Relaxed surfaces of MoMg2B4 (R-3m)

Miller indices refer to the conventional cell with roughly a = 3.0 Å, c = 27.9 Å. A slab's termination, or an adsorbate's site, needn't be the most stable one. Unless it was free, the lattice is the bulk crystal's, which may come from another functional.

A (0001) slab (8 B, 4 Mg and 2 Mo atoms), relaxed in LDA:
14
Lattice="2.9951 0 0 -1.4976 2.5938 0 0 0 30.7223" pbc="T T F"
Mg 0 0 7.237
B 1.498 0.865 9.028
B 0 1.729 9.027
Mo 0 0 10.688
B 1.498 0.865 12.335
B 0 1.729 12.329
Mg 0 0 14.072
Mg 0 1.729 16.65
B 0 0 18.393
B 1.498 0.865 18.388
Mo 0 1.729 20.035
B 0 0 21.695
B 1.498 0.865 21.695
Mg 0 1.729 23.485
